Relaxed structures from a DFT study of an adlayer of atomic Br on N-terminated ε-TaN(10-11)

They can include metastable forms and reference structures, such as a clean host or a free molecule. Learned potentials proposed many of the starting structures, and made any amorphous part.

A slab (Br9N48Ta48), relaxed in rev-vdW-DF2 with the first 56 atoms held:
105
Lattice="10.7408 0 0 0 10.4199 0 0 0 25" pbc="T T F"
N 3.712 1.023 6
N 9.083 3.628 6
N 3.712 6.233 6
N 9.083 8.838 6
Ta 5.541 0 6.553
Ta 0.17 2.605 6.553
Ta 5.541 5.21 6.553
Ta 0.17 7.815 6.553
Ta 2.224 0 6.961
N 7.594 0.559 6.961
Ta 7.594 2.605 6.961
N 2.224 3.164 6.961
Ta 2.224 5.21 6.961
N 7.594 5.769 6.961
Ta 7.594 7.815 6.961
N 2.224 8.374 6.961
Ta 9.648 0 7.369
Ta 4.277 2.605 7.369
Ta 9.648 5.21 7.369
Ta 4.277 7.815 7.369
N 0.735 1.023 7.922
N 6.106 3.628 7.922
N 0.735 6.233 7.922
N 6.106 8.838 7.922
N 5.292 1.023 8.447
N 10.662 3.628 8.447
N 5.292 6.233 8.447
N 10.662 8.838 8.447
Ta 7.12 0 9
Ta 1.75 2.605 9
Ta 7.12 5.21 9
Ta 1.75 7.815 9
Ta 3.803 0 9.408
N 9.174 0.559 9.408
Ta 9.174 2.605 9.408
N 3.803 3.164 9.408
Ta 3.803 5.21 9.408
N 9.174 5.769 9.408
Ta 9.174 7.815 9.408
N 3.803 8.374 9.408
Ta 0.486 0 9.816
Ta 5.857 2.605 9.816
Ta 0.486 5.21 9.816
Ta 5.857 7.815 9.816
N 2.315 1.023 10.369
N 7.685 3.628 10.369
N 2.315 6.233 10.369
N 7.685 8.838 10.369
N 6.872 1.023 10.894
N 1.501 3.628 10.894
N 6.872 6.233 10.894
N 1.501 8.838 10.894
Ta 8.7 0 11.447
Ta 3.33 2.605 11.447
Ta 8.7 5.21 11.447
Ta 3.33 7.815 11.447
N 0.01 0.557 11.838
Ta 0.01 2.602 11.825
N 5.384 3.162 11.837
Ta 5.391 5.206 11.849
N 0.026 5.778 11.84
Ta 0.011 7.815 11.846
N 5.385 8.383 11.841
Ta 5.371 0.002 11.861
Ta 7.459 2.594 12.232
Ta 2.113 5.204 12.261
Ta 7.465 7.802 12.25
Ta 2.07 10.413 12.272
N 3.869 1.022 12.818
N 9.282 3.633 12.775
N 3.922 6.237 12.798
N 9.257 8.837 12.773
N 8.395 0.985 13.404
N 3.075 3.601 13.471
N 8.444 6.182 13.457
N 3.053 8.797 13.468
Ta 4.992 2.568 13.888
Ta 10.415 5.164 13.884
Ta 5.009 7.789 13.901
Ta 10.292 10.398 13.885
N 1.54 0.567 14.199
N 6.983 3.153 14.158
N 1.655 5.83 14.174
N 7.002 8.417 14.163
Ta 1.475 2.579 14.303
Ta 6.861 5.171 14.315
Ta 6.78 10.414 14.277
Ta 1.435 7.814 14.364
Ta 8.957 2.695 14.698
Ta 3.522 0.029 14.808
Ta 3.64 5.307 14.796
Ta 8.955 7.853 14.783
N 5.306 0.984 15.088
N 10.725 3.535 15.094
N 5.411 6.203 15.087
N 10.597 8.856 15.062
Br 4.863 3.556 16.293
Br 10.434 6.236 16.293
Br 5.06 8.896 16.338
Br 9.294 0.842 16.423
Br 2.241 1.895 16.737
Br 8.027 4.137 16.735
Br 2.032 9.088 16.678
Br 2.833 5.804 17.158
Br 8.024 8.094 17.157

A slab (Br9N48Ta48), relaxed in rev-vdW-DF2 with the first 56 atoms held:
105
Lattice="10.7408 0 0 0 10.4199 0 0 0 25" pbc="T T F"
N 3.712 1.023 6
N 9.083 3.628 6
N 3.712 6.233 6
N 9.083 8.838 6
Ta 5.541 0 6.553
Ta 0.17 2.605 6.553
Ta 5.541 5.21 6.553
Ta 0.17 7.815 6.553
Ta 2.224 0 6.961
N 7.594 0.559 6.961
Ta 7.594 2.605 6.961
N 2.224 3.164 6.961
Ta 2.224 5.21 6.961
N 7.594 5.769 6.961
Ta 7.594 7.815 6.961
N 2.224 8.374 6.961
Ta 9.648 0 7.369
Ta 4.277 2.605 7.369
Ta 9.648 5.21 7.369
Ta 4.277 7.815 7.369
N 0.735 1.023 7.922
N 6.106 3.628 7.922
N 0.735 6.233 7.922
N 6.106 8.838 7.922
N 5.292 1.023 8.447
N 10.662 3.628 8.447
N 5.292 6.233 8.447
N 10.662 8.838 8.447
Ta 7.12 0 9
Ta 1.75 2.605 9
Ta 7.12 5.21 9
Ta 1.75 7.815 9
Ta 3.803 0 9.408
N 9.174 0.559 9.408
Ta 9.174 2.605 9.408
N 3.803 3.164 9.408
Ta 3.803 5.21 9.408
N 9.174 5.769 9.408
Ta 9.174 7.815 9.408
N 3.803 8.374 9.408
Ta 0.486 0 9.816
Ta 5.857 2.605 9.816
Ta 0.486 5.21 9.816
Ta 5.857 7.815 9.816
N 2.315 1.023 10.369
N 7.685 3.628 10.369
N 2.315 6.233 10.369
N 7.685 8.838 10.369
N 6.872 1.023 10.894
N 1.501 3.628 10.894
N 6.872 6.233 10.894
N 1.501 8.838 10.894
Ta 8.7 0 11.447
Ta 3.33 2.605 11.447
Ta 8.7 5.21 11.447
Ta 3.33 7.815 11.447
N 0.026 0.568 11.84
Ta 0.011 2.605 11.845
N 5.385 3.173 11.841
N 0.011 5.767 11.838
Ta 0.011 7.812 11.825
N 5.385 8.372 11.837
Ta 5.391 10.416 11.849
Ta 5.371 5.212 11.861
Ta 7.465 2.592 12.25
Ta 7.459 7.805 12.232
Ta 2.07 5.203 12.272
Ta 2.113 10.414 12.261
N 3.922 1.027 12.798
N 9.257 3.627 12.773
N 3.869 6.232 12.819
N 9.282 8.842 12.775
N 8.395 6.195 13.404
N 8.444 0.972 13.457
N 3.053 3.587 13.469
N 3.076 8.812 13.471
Ta 5.009 2.58 13.901
Ta 10.291 5.189 13.885
Ta 4.993 7.779 13.888
Ta 10.415 10.374 13.884
N 1.655 0.62 14.174
N 7.002 3.207 14.162
N 1.54 5.777 14.199
N 6.984 8.364 14.158
Ta 6.78 5.204 14.275
Ta 1.476 7.789 14.302
Ta 6.861 10.381 14.315
Ta 1.434 2.604 14.361
Ta 8.958 7.905 14.698
Ta 3.641 0.098 14.797
Ta 8.954 2.644 14.782
Ta 3.521 5.241 14.808
N 5.411 0.993 15.087
N 10.597 3.646 15.062
N 5.307 6.194 15.088
N 10.726 8.745 15.093
Br 10.429 1.026 16.293
Br 5.057 3.685 16.339
Br 4.869 8.769 16.292
Br 9.307 6.053 16.422
Br 2.032 3.87 16.678
Br 2.256 7.095 16.733
Br 8.031 9.338 16.74
Br 2.823 0.581 17.158
Br 8.024 2.89 17.156

A slab (Br9N48Ta48), relaxed in rev-vdW-DF2 with the first 56 atoms held:
105
Lattice="10.7408 0 0 0 10.4199 0 0 0 25" pbc="T T F"
N 3.712 1.023 6
N 9.083 3.628 6
N 3.712 6.233 6
N 9.083 8.838 6
Ta 5.541 0 6.553
Ta 0.17 2.605 6.553
Ta 5.541 5.21 6.553
Ta 0.17 7.815 6.553
Ta 2.224 0 6.961
N 7.594 0.559 6.961
Ta 7.594 2.605 6.961
N 2.224 3.164 6.961
Ta 2.224 5.21 6.961
N 7.594 5.769 6.961
Ta 7.594 7.815 6.961
N 2.224 8.374 6.961
Ta 9.648 0 7.369
Ta 4.277 2.605 7.369
Ta 9.648 5.21 7.369
Ta 4.277 7.815 7.369
N 0.735 1.023 7.922
N 6.106 3.628 7.922
N 0.735 6.233 7.922
N 6.106 8.838 7.922
N 5.292 1.023 8.447
N 10.662 3.628 8.447
N 5.292 6.233 8.447
N 10.662 8.838 8.447
Ta 7.12 0 9
Ta 1.75 2.605 9
Ta 7.12 5.21 9
Ta 1.75 7.815 9
Ta 3.803 0 9.408
N 9.174 0.559 9.408
Ta 9.174 2.605 9.408
N 3.803 3.164 9.408
Ta 3.803 5.21 9.408
N 9.174 5.769 9.408
Ta 9.174 7.815 9.408
N 3.803 8.374 9.408
Ta 0.486 0 9.816
Ta 5.857 2.605 9.816
Ta 0.486 5.21 9.816
Ta 5.857 7.815 9.816
N 2.315 1.023 10.369
N 7.685 3.628 10.369
N 2.315 6.233 10.369
N 7.685 8.838 10.369
N 6.872 1.023 10.894
N 1.501 3.628 10.894
N 6.872 6.233 10.894
N 1.501 8.838 10.894
Ta 8.7 0 11.447
Ta 3.33 2.605 11.447
Ta 8.7 5.21 11.447
Ta 3.33 7.815 11.447
Ta 5.381 0 11.845
N 0.015 0.568 11.842
N 5.381 3.162 11.838
Ta 5.381 5.207 11.825
N 0.014 5.767 11.837
Ta 0.021 7.811 11.849
N 5.397 8.383 11.84
Ta 0 2.607 11.861
Ta 2.089 5.199 12.231
Ta 7.44 2.598 12.272
Ta 7.483 7.809 12.261
Ta 2.095 10.407 12.25
N 3.886 1.022 12.773
N 9.239 3.627 12.818
N 3.912 6.238 12.775
N 9.293 8.842 12.798
N 3.025 3.59 13.404
N 8.424 0.982 13.469
N 8.446 6.206 13.471
N 3.074 8.787 13.457
Ta 4.921 2.583 13.885
Ta 10.363 5.174 13.888
Ta 5.045 7.769 13.884
Ta 10.38 10.394 13.902
N 1.632 0.602 14.163
N 6.91 3.172 14.199
N 1.613 5.758 14.158
N 7.025 8.435 14.173
Ta 1.409 2.599 14.276
Ta 6.845 5.184 14.303
Ta 1.491 7.776 14.315
Ta 6.805 10.419 14.363
Ta 3.587 5.3 14.697
Ta 3.585 0.038 14.783
Ta 8.892 2.635 14.808
Ta 9.011 7.912 14.796
N 5.226 1.041 15.062
N 10.677 3.589 15.088
N 5.354 6.141 15.094
N 0.041 8.807 15.087
Br 10.431 1.081 16.338
Br 10.233 6.161 16.293
Br 5.064 8.841 16.293
Br 3.919 3.445 16.423
Br 7.403 1.274 16.678
Br 7.611 4.5 16.737
Br 2.657 6.742 16.735
Br 2.653 0.277 17.157
Br 8.204 8.411 17.158

A slab (Br9N48Ta48), relaxed in rev-vdW-DF2 with the first 56 atoms held:
105
Lattice="10.7408 0 0 0 10.4199 0 0 0 25" pbc="T T F"
N 3.712 1.023 6
N 9.083 3.628 6
N 3.712 6.233 6
N 9.083 8.838 6
Ta 5.541 0 6.553
Ta 0.17 2.605 6.553
Ta 5.541 5.21 6.553
Ta 0.17 7.815 6.553
Ta 2.224 0 6.961
N 7.594 0.559 6.961
Ta 7.594 2.605 6.961
N 2.224 3.164 6.961
Ta 2.224 5.21 6.961
N 7.594 5.769 6.961
Ta 7.594 7.815 6.961
N 2.224 8.374 6.961
Ta 9.648 0 7.369
Ta 4.277 2.605 7.369
Ta 9.648 5.21 7.369
Ta 4.277 7.815 7.369
N 0.735 1.023 7.922
N 6.106 3.628 7.922
N 0.735 6.233 7.922
N 6.106 8.838 7.922
N 5.292 1.023 8.447
N 10.662 3.628 8.447
N 5.292 6.233 8.447
N 10.662 8.838 8.447
Ta 7.12 0 9
Ta 1.75 2.605 9
Ta 7.12 5.21 9
Ta 1.75 7.815 9
Ta 3.803 0 9.408
N 9.174 0.559 9.408
Ta 9.174 2.605 9.408
N 3.803 3.164 9.408
Ta 3.803 5.21 9.408
N 9.174 5.769 9.408
Ta 9.174 7.815 9.408
N 3.803 8.374 9.408
Ta 0.486 0 9.816
Ta 5.857 2.605 9.816
Ta 0.486 5.21 9.816
Ta 5.857 7.815 9.816
N 2.315 1.023 10.369
N 7.685 3.628 10.369
N 2.315 6.233 10.369
N 7.685 8.838 10.369
N 6.872 1.023 10.894
N 1.501 3.628 10.894
N 6.872 6.233 10.894
N 1.501 8.838 10.894
Ta 8.7 0 11.447
Ta 3.33 2.605 11.447
Ta 8.7 5.21 11.447
Ta 3.33 7.815 11.447
Ta 5.376 0.006 11.826
N 0.011 0.555 11.838
Ta 0.019 2.599 11.843
N 5.398 3.176 11.841
N 0.018 5.778 11.842
N 5.385 8.38 11.829
Ta 5.385 5.214 11.857
Ta 0.002 7.815 11.855
Ta 2.081 10.408 12.232
Ta 7.482 2.596 12.262
Ta 2.101 5.199 12.252
Ta 7.442 7.813 12.268
N 3.901 1.039 12.778
N 9.296 3.627 12.796
N 3.89 6.236 12.777
N 9.246 8.832 12.806
N 8.415 6.177 13.449
N 3.035 8.799 13.379
N 8.429 0.984 13.477
N 3.082 3.581 13.458
Ta 5.046 2.573 13.891
Ta 10.393 5.182 13.9
Ta 4.945 7.813 13.864
Ta 10.345 10.377 13.896
N 1.598 0.537 14.16
N 7.032 3.233 14.174
N 1.649 5.821 14.167
N 6.941 8.397 14.206
Ta 1.501 2.559 14.31
Ta 1.431 7.815 14.309
Ta 6.823 10.394 14.344
Ta 6.797 5.224 14.393
Ta 3.585 0.069 14.694
Ta 9.014 2.704 14.787
Ta 3.603 5.251 14.781
Ta 8.943 7.796 14.765
N 5.288 0.952 15.098
N 0.052 3.583 15.076
N 5.217 6.312 15.089
N 10.666 8.795 15.095
Br 10.129 0.909 16.313
Br 5.165 3.686 16.301
Br 10.473 6.276 16.336
Br 3.279 8.614 16.456
Br 2.622 1.659 16.679
Br 7.444 6.673 16.669
Br 7.276 9.963 16.852
Br 8.304 3.382 17.142
Br 2.619 5.309 17.15

A slab (Br10N48Ta48), relaxed in rev-vdW-DF2 with the first 56 atoms held:
106
Lattice="10.7408 0 0 0 10.4199 0 0 0 25" pbc="T T F"
N 3.712 1.023 6
N 9.083 3.628 6
N 3.712 6.233 6
N 9.083 8.838 6
Ta 5.541 0 6.553
Ta 0.17 2.605 6.553
Ta 5.541 5.21 6.553
Ta 0.17 7.815 6.553
Ta 2.224 0 6.961
N 7.594 0.559 6.961
Ta 7.594 2.605 6.961
N 2.224 3.164 6.961
Ta 2.224 5.21 6.961
N 7.594 5.769 6.961
Ta 7.594 7.815 6.961
N 2.224 8.374 6.961
Ta 9.648 0 7.369
Ta 4.277 2.605 7.369
Ta 9.648 5.21 7.369
Ta 4.277 7.815 7.369
N 0.735 1.023 7.922
N 6.106 3.628 7.922
N 0.735 6.233 7.922
N 6.106 8.838 7.922
N 5.292 1.023 8.447
N 10.662 3.628 8.447
N 5.292 6.233 8.447
N 10.662 8.838 8.447
Ta 7.12 0 9
Ta 1.75 2.605 9
Ta 7.12 5.21 9
Ta 1.75 7.815 9
Ta 3.803 0 9.408
N 9.174 0.559 9.408
Ta 9.174 2.605 9.408
N 3.803 3.164 9.408
Ta 3.803 5.21 9.408
N 9.174 5.769 9.408
Ta 9.174 7.815 9.408
N 3.803 8.374 9.408
Ta 0.486 0 9.816
Ta 5.857 2.605 9.816
Ta 0.486 5.21 9.816
Ta 5.857 7.815 9.816
N 2.315 1.023 10.369
N 7.685 3.628 10.369
N 2.315 6.233 10.369
N 7.685 8.838 10.369
N 6.872 1.023 10.894
N 1.501 3.628 10.894
N 6.872 6.233 10.894
N 1.501 8.838 10.894
Ta 8.7 0 11.447
Ta 3.33 2.605 11.447
Ta 8.7 5.21 11.447
Ta 3.33 7.815 11.447
N 5.376 3.131 11.849
Ta 5.4 5.175 11.83
N 5.377 8.341 11.849
Ta 5.4 10.385 11.83
N 0.036 0.597 11.886
Ta 0.025 2.656 11.91
N 0.036 5.807 11.887
Ta 0.026 7.866 11.91
Ta 7.436 2.585 12.237
Ta 7.437 7.794 12.237
Ta 2.094 5.206 12.261
Ta 2.095 10.416 12.261
N 9.183 3.643 12.732
N 9.182 8.852 12.731
N 3.919 0.972 12.777
N 3.919 6.181 12.777
N 8.489 0.989 13.418
N 8.489 6.199 13.419
N 3.019 3.491 13.538
N 3.019 8.701 13.538
Ta 10.375 5.014 13.826
Ta 10.375 10.223 13.826
Ta 4.969 2.471 13.901
Ta 4.97 7.681 13.901
N 6.951 3.15 14.173
Ta 6.898 5.132 14.193
N 6.951 8.36 14.174
Ta 6.898 10.342 14.193
N 1.614 0.527 14.265
N 0.141 2.962 14.27
N 1.614 5.737 14.265
N 0.141 8.173 14.269
Ta 3.673 0.004 14.704
Ta 8.916 2.595 14.737
Ta 3.675 5.213 14.704
Ta 8.915 7.806 14.738
Ta 1.927 2.393 15.024
Ta 1.927 7.603 15.024
N 5.463 0.85 15.077
N 5.463 6.06 15.078
Br 9.822 0.662 16.24
Br 9.824 5.873 16.239
Br 4.483 3.368 16.324
Br 4.481 8.579 16.324
Br 2.838 0.808 17.019
Br 7.918 3.222 17.028
Br 2.839 6.017 17.019
Br 7.918 8.432 17.029
Br 0.959 3.35 17.2
Br 0.961 8.56 17.2

A slab (Br10N48Ta48), relaxed in rev-vdW-DF2 with the first 56 atoms held:
106
Lattice="10.7408 0 0 0 10.4199 0 0 0 25" pbc="T T F"
N 3.712 1.023 6
N 9.083 3.628 6
N 3.712 6.233 6
N 9.083 8.838 6
Ta 5.541 0 6.553
Ta 0.17 2.605 6.553
Ta 5.541 5.21 6.553
Ta 0.17 7.815 6.553
Ta 2.224 0 6.961
N 7.594 0.559 6.961
Ta 7.594 2.605 6.961
N 2.224 3.164 6.961
Ta 2.224 5.21 6.961
N 7.594 5.769 6.961
Ta 7.594 7.815 6.961
N 2.224 8.374 6.961
Ta 9.648 0 7.369
Ta 4.277 2.605 7.369
Ta 9.648 5.21 7.369
Ta 4.277 7.815 7.369
N 0.735 1.023 7.922
N 6.106 3.628 7.922
N 0.735 6.233 7.922
N 6.106 8.838 7.922
N 5.292 1.023 8.447
N 10.662 3.628 8.447
N 5.292 6.233 8.447
N 10.662 8.838 8.447
Ta 7.12 0 9
Ta 1.75 2.605 9
Ta 7.12 5.21 9
Ta 1.75 7.815 9
Ta 3.803 0 9.408
N 9.174 0.559 9.408
Ta 9.174 2.605 9.408
N 3.803 3.164 9.408
Ta 3.803 5.21 9.408
N 9.174 5.769 9.408
Ta 9.174 7.815 9.408
N 3.803 8.374 9.408
Ta 0.486 0 9.816
Ta 5.857 2.605 9.816
Ta 0.486 5.21 9.816
Ta 5.857 7.815 9.816
N 2.315 1.023 10.369
N 7.685 3.628 10.369
N 2.315 6.233 10.369
N 7.685 8.838 10.369
N 6.872 1.023 10.894
N 1.501 3.628 10.894
N 6.872 6.233 10.894
N 1.501 8.838 10.894
Ta 8.7 0 11.447
Ta 3.33 2.605 11.447
Ta 8.7 5.21 11.447
Ta 3.33 7.815 11.447
N 0.012 0.555 11.824
Ta 0.022 2.594 11.842
N 5.397 3.156 11.839
Ta 5.393 5.191 11.83
N 5.371 8.364 11.839
Ta 5.388 10.406 11.827
N 0.034 5.816 11.891
Ta 0.01 7.867 11.916
Ta 7.428 7.8 12.248
Ta 2.109 10.408 12.221
Ta 7.483 2.596 12.261
Ta 2.089 5.199 12.264
N 3.919 1.007 12.778
N 9.298 3.619 12.798
N 3.898 6.21 12.754
N 9.167 8.858 12.754
N 3.071 3.554 13.422
N 8.459 0.989 13.454
N 8.475 6.203 13.471
N 2.982 8.732 13.539
Ta 10.37 10.288 13.806
Ta 5.042 2.534 13.884
Ta 10.39 5.103 13.932
Ta 4.905 7.746 13.884
N 1.603 0.504 14.136
N 7.026 3.188 14.188
N 1.649 5.822 14.217
N 6.907 8.366 14.175
Ta 1.511 2.517 14.285
Ta 6.873 5.171 14.335
N 0.143 8.308 14.314
Ta 6.868 10.382 14.288
Ta 3.575 0.078 14.685
Ta 3.659 5.225 14.712
Ta 9.015 2.645 14.791
Ta 8.832 7.861 14.783
N 5.307 6.191 15.02
N 5.375 0.91 15.085
N 0.054 3.531 15.106
Ta 1.86 7.622 15.145
Br 10.207 0.76 16.196
Br 4.993 3.596 16.319
Br 10.365 6.279 16.317
Br 4.275 8.665 16.361
Br 2.604 1.538 16.706
Br 7.408 6.31 16.698
Br 7.654 9.523 16.75
Br 2.737 5.791 17.059
Br 8.183 2.985 17.169
Br 1.216 8.791 17.403

A slab (Br10N48Ta48), relaxed in rev-vdW-DF2 with the first 56 atoms held:
106
Lattice="10.7408 0 0 0 10.4199 0 0 0 25" pbc="T T F"
N 3.712 1.023 6
N 9.083 3.628 6
N 3.712 6.233 6
N 9.083 8.838 6
Ta 5.541 0 6.553
Ta 0.17 2.605 6.553
Ta 5.541 5.21 6.553
Ta 0.17 7.815 6.553
Ta 2.224 0 6.961
N 7.594 0.559 6.961
Ta 7.594 2.605 6.961
N 2.224 3.164 6.961
Ta 2.224 5.21 6.961
N 7.594 5.769 6.961
Ta 7.594 7.815 6.961
N 2.224 8.374 6.961
Ta 9.648 0 7.369
Ta 4.277 2.605 7.369
Ta 9.648 5.21 7.369
Ta 4.277 7.815 7.369
N 0.735 1.023 7.922
N 6.106 3.628 7.922
N 0.735 6.233 7.922
N 6.106 8.838 7.922
N 5.292 1.023 8.447
N 10.662 3.628 8.447
N 5.292 6.233 8.447
N 10.662 8.838 8.447
Ta 7.12 0 9
Ta 1.75 2.605 9
Ta 7.12 5.21 9
Ta 1.75 7.815 9
Ta 3.803 0 9.408
N 9.174 0.559 9.408
Ta 9.174 2.605 9.408
N 3.803 3.164 9.408
Ta 3.803 5.21 9.408
N 9.174 5.769 9.408
Ta 9.174 7.815 9.408
N 3.803 8.374 9.408
Ta 0.486 0 9.816
Ta 5.857 2.605 9.816
Ta 0.486 5.21 9.816
Ta 5.857 7.815 9.816
N 2.315 1.023 10.369
N 7.685 3.628 10.369
N 2.315 6.233 10.369
N 7.685 8.838 10.369
N 6.872 1.023 10.894
N 1.501 3.628 10.894
N 6.872 6.233 10.894
N 1.501 8.838 10.894
Ta 8.7 0 11.447
Ta 3.33 2.605 11.447
Ta 8.7 5.21 11.447
Ta 3.33 7.815 11.447
N 0.012 0.555 11.824
Ta 0.022 2.594 11.842
N 5.397 3.156 11.839
Ta 5.393 5.191 11.83
N 5.371 8.364 11.839
Ta 5.388 10.406 11.828
N 0.033 5.816 11.891
Ta 0.01 7.867 11.917
Ta 7.428 7.8 12.249
Ta 2.109 10.408 12.222
Ta 7.483 2.596 12.262
Ta 2.089 5.199 12.264
N 3.919 1.008 12.778
N 9.298 3.619 12.798
N 3.898 6.21 12.755
N 9.167 8.858 12.754
N 3.071 3.554 13.422
N 8.459 0.988 13.454
N 8.475 6.204 13.471
N 2.982 8.732 13.54
Ta 10.37 10.289 13.806
Ta 5.042 2.535 13.884
Ta 10.389 5.103 13.932
Ta 4.905 7.747 13.884
N 1.603 0.505 14.136
N 7.026 3.188 14.189
N 1.648 5.823 14.218
N 6.907 8.367 14.175
Ta 1.511 2.518 14.285
Ta 6.873 5.172 14.335
N 0.144 8.312 14.319
Ta 6.867 10.383 14.288
Ta 3.575 0.078 14.686
Ta 3.659 5.225 14.712
Ta 9.015 2.646 14.791
Ta 8.834 7.861 14.782
N 5.307 6.191 15.02
N 5.374 0.911 15.086
N 0.054 3.531 15.106
Ta 1.859 7.622 15.147
Br 10.208 0.76 16.196
Br 4.994 3.596 16.32
Br 10.365 6.278 16.316
Br 4.273 8.665 16.362
Br 2.604 1.538 16.706
Br 7.408 6.315 16.698
Br 7.653 9.527 16.75
Br 2.737 5.79 17.06
Br 8.188 2.992 17.171
Br 1.214 8.789 17.406

A slab (Br10N48Ta48), relaxed in rev-vdW-DF2 with the first 56 atoms held:
106
Lattice="10.7408 0 0 0 10.4199 0 0 0 25" pbc="T T F"
N 3.712 1.023 6
N 9.083 3.628 6
N 3.712 6.233 6
N 9.083 8.838 6
Ta 5.541 0 6.553
Ta 0.17 2.605 6.553
Ta 5.541 5.21 6.553
Ta 0.17 7.815 6.553
Ta 2.224 0 6.961
N 7.594 0.559 6.961
Ta 7.594 2.605 6.961
N 2.224 3.164 6.961
Ta 2.224 5.21 6.961
N 7.594 5.769 6.961
Ta 7.594 7.815 6.961
N 2.224 8.374 6.961
Ta 9.648 0 7.369
Ta 4.277 2.605 7.369
Ta 9.648 5.21 7.369
Ta 4.277 7.815 7.369
N 0.735 1.023 7.922
N 6.106 3.628 7.922
N 0.735 6.233 7.922
N 6.106 8.838 7.922
N 5.292 1.023 8.447
N 10.662 3.628 8.447
N 5.292 6.233 8.447
N 10.662 8.838 8.447
Ta 7.12 0 9
Ta 1.75 2.605 9
Ta 7.12 5.21 9
Ta 1.75 7.815 9
Ta 3.803 0 9.408
N 9.174 0.559 9.408
Ta 9.174 2.605 9.408
N 3.803 3.164 9.408
Ta 3.803 5.21 9.408
N 9.174 5.769 9.408
Ta 9.174 7.815 9.408
N 3.803 8.374 9.408
Ta 0.486 0 9.816
Ta 5.857 2.605 9.816
Ta 0.486 5.21 9.816
Ta 5.857 7.815 9.816
N 2.315 1.023 10.369
N 7.685 3.628 10.369
N 2.315 6.233 10.369
N 7.685 8.838 10.369
N 6.872 1.023 10.894
N 1.501 3.628 10.894
N 6.872 6.233 10.894
N 1.501 8.838 10.894
Ta 8.7 0 11.447
Ta 3.33 2.605 11.447
Ta 8.7 5.21 11.447
Ta 3.33 7.815 11.447
N 0.011 0.567 11.817
N 5.391 3.155 11.833
Ta 5.394 5.195 11.829
N 5.376 8.368 11.848
Ta 5.386 10.406 11.827
Ta 0.014 2.604 11.85
N 0.037 5.801 11.898
Ta 0.021 7.86 11.915
Ta 2.102 10.408 12.207
Ta 7.468 2.596 12.256
Ta 2.1 5.201 12.267
Ta 7.428 7.806 12.261
N 9.184 8.852 12.74
N 3.892 1.003 12.759
N 9.277 3.613 12.822
N 3.922 6.213 12.774
N 8.455 0.984 13.429
N 3.057 3.562 13.431
N 8.484 6.206 13.502
N 2.996 8.716 13.544
Ta 10.366 10.313 13.797
Ta 4.987 2.536 13.872
Ta 10.415 5.076 13.932
Ta 4.947 7.75 13.905
N 1.584 0.517 14.114
N 6.973 3.148 14.178
N 1.667 5.808 14.228
N 6.949 8.444 14.195
Ta 1.483 2.526 14.29
Ta 6.878 5.156 14.314
N 0.195 8.339 14.296
Ta 6.845 10.418 14.291
Ta 3.538 0.057 14.682
Ta 3.689 5.246 14.716
Ta 8.955 7.884 14.738
Ta 8.929 2.587 14.802
N 5.269 0.92 15.021
N 10.737 3.49 15.136
N 5.424 6.178 15.087
Ta 1.894 7.622 15.143
Br 10.203 0.682 16.226
Br 4.793 3.525 16.297
Br 10.406 6.276 16.274
Br 4.355 8.68 16.373
Br 7.34 1.304 16.729
Br 2.539 1.439 16.73
Br 7.957 4.501 16.688
Br 7.993 8.28 17.048
Br 2.77 5.841 17.062
Br 1.256 8.769 17.405

A slab (Br12N48Ta48), relaxed in rev-vdW-DF2 with the first 56 atoms held:
108
Lattice="10.7408 0 0 0 10.4199 0 0 0 25" pbc="T T F"
N 3.712 1.023 6
N 9.083 3.628 6
N 3.712 6.233 6
N 9.083 8.838 6
Ta 5.541 0 6.553
Ta 0.17 2.605 6.553
Ta 5.541 5.21 6.553
Ta 0.17 7.815 6.553
Ta 2.224 0 6.961
N 7.594 0.559 6.961
Ta 7.594 2.605 6.961
N 2.224 3.164 6.961
Ta 2.224 5.21 6.961
N 7.594 5.769 6.961
Ta 7.594 7.815 6.961
N 2.224 8.374 6.961
Ta 9.648 0 7.369
Ta 4.277 2.605 7.369
Ta 9.648 5.21 7.369
Ta 4.277 7.815 7.369
N 0.735 1.023 7.922
N 6.106 3.628 7.922
N 0.735 6.233 7.922
N 6.106 8.838 7.922
N 5.292 1.023 8.447
N 10.662 3.628 8.447
N 5.292 6.233 8.447
N 10.662 8.838 8.447
Ta 7.12 0 9
Ta 1.75 2.605 9
Ta 7.12 5.21 9
Ta 1.75 7.815 9
Ta 3.803 0 9.408
N 9.174 0.559 9.408
Ta 9.174 2.605 9.408
N 3.803 3.164 9.408
Ta 3.803 5.21 9.408
N 9.174 5.769 9.408
Ta 9.174 7.815 9.408
N 3.803 8.374 9.408
Ta 0.486 0 9.816
Ta 5.857 2.605 9.816
Ta 0.486 5.21 9.816
Ta 5.857 7.815 9.816
N 2.315 1.023 10.369
N 7.685 3.628 10.369
N 2.315 6.233 10.369
N 7.685 8.838 10.369
N 6.872 1.023 10.894
N 1.501 3.628 10.894
N 6.872 6.233 10.894
N 1.501 8.838 10.894
Ta 8.7 0 11.447
Ta 3.33 2.605 11.447
Ta 8.7 5.21 11.447
Ta 3.33 7.815 11.447
Ta 5.404 0.013 11.877
N 0.032 0.568 11.881
Ta 0.033 2.618 11.877
N 5.402 3.173 11.881
Ta 5.404 5.223 11.877
N 0.032 5.778 11.881
Ta 0.033 7.828 11.877
N 5.402 8.383 11.881
Ta 7.453 2.59 12.233
Ta 2.083 5.194 12.233
Ta 7.453 7.799 12.233
Ta 2.083 10.404 12.233
N 3.853 0.988 12.712
N 9.223 3.593 12.712
N 3.853 6.198 12.712
N 9.223 8.803 12.712
N 8.443 0.853 13.506
N 3.072 3.458 13.506
N 8.443 6.063 13.506
N 3.072 8.668 13.506
Ta 5.022 2.361 13.812
Ta 10.393 4.966 13.812
Ta 5.022 7.571 13.812
Ta 10.393 10.176 13.812
N 1.635 0.514 14.23
N 7.005 3.119 14.23
N 1.635 5.724 14.23
N 7.005 8.329 14.23
N 5.623 0.382 14.29
N 0.253 2.987 14.29
N 5.623 5.592 14.29
N 0.253 8.197 14.29
Ta 9.046 2.513 14.627
Ta 3.676 5.118 14.627
Ta 9.046 7.723 14.627
Ta 3.676 10.328 14.627
Ta 2.014 2.337 15.021
Ta 7.384 4.942 15.02
Ta 2.014 7.547 15.021
Ta 7.384 10.152 15.021
Br 9.892 0.612 16.214
Br 4.522 3.217 16.214
Br 9.892 5.822 16.214
Br 4.522 8.427 16.214
Br 2.922 0.66 16.966
Br 8.292 3.265 16.966
Br 2.922 5.87 16.966
Br 8.292 8.475 16.966
Br 6.438 0.604 17.262
Br 1.067 3.21 17.262
Br 6.438 5.814 17.262
Br 1.068 8.419 17.262
